Trigonal FrLi3S2 from first principles

This crystal was built from FrCu3S2 (P-3m1; itself a constructed crystal) by replacing Cu by Li.

How was it computed?
Our DFT code relaxed the cell in r2SCAN, with our DFT code's soft PAW datasets, plane waves to 500 eV, Gaussian smearing of 0.02 eV. That geometry also served for the hybrid HSE06 (VASP). A copy was also relaxed with PBEsol (VASP).

Computing times, on virtual CPUs of a shared AMD EPYC server
Method | k-points | One run
r2SCAN (our DFT code) | 5×5×4 | 20 s on 1 CPU
PBEsol (VASP) | 5×5×4 | not given
r2SCAN+SOC (our DFT code) | 5×5×4 | 28 s on 1 CPU
HSE06 (VASP) | 3×3×2 | not given
PBEsol0 (our DFT code) | 3×3×2 | 33 s on 1 CPU
One run is the wall time to compute the 6-atom cell from scratch, at fixed geometry with those k-points, plus any analysis of its bands, orbitals and charges, which differs between methods.

The formation energy's elemental references include the S8 molecule.

Where are the atoms?
data_FrLi3S2
_symmetry_space_group_name_H-M 'P-3m1'
_symmetry_Int_Tables_number 164
_cell_length_a 5.961
_cell_length_b 5.961
_cell_length_c 6.566
_cell_angle_alpha 90
_cell_angle_beta 90
_cell_angle_gamma 120
loop_
_atom_site_label
_atom_site_fract_x
_atom_site_fract_y
_atom_site_fract_z
S1 0.3333 0.6667 0.2844
Li1 0 0.5 0.5
Fr1 0 0 0

What does the calculation predict?
Property | Method and value
Band gap (eV) | r2SCAN gives 2.97, HSE06 gives 3.52, PBEsol gives 2.45
Formation energy (eV/atom) | r2SCAN gives −1.166, PBEsol gives −0.976
Volume per atom (Å³) | r2SCAN gives 33.67, PBEsol gives 31.98
Bulk modulus (GPa) | PBEsol gives 8
Harmonic-mean electron mass (m_e) | r2SCAN gives 0.407, PBEsol gives 0.379

In r2SCAN the gap is indirect; the valence edge is mainly S p; the conduction edge is mainly Li s and Fr s. TM in the program VASP has no result, as its cell changes shape by over a third as it relaxes.

What is known of its stability?
At 0 K, r2SCAN finds it unstable, with imaginary vibration at the zone centre (down to 37i cm⁻¹), though BLYP+D4+SOC in our DFT code finds no imaginary vibration at the zone centre.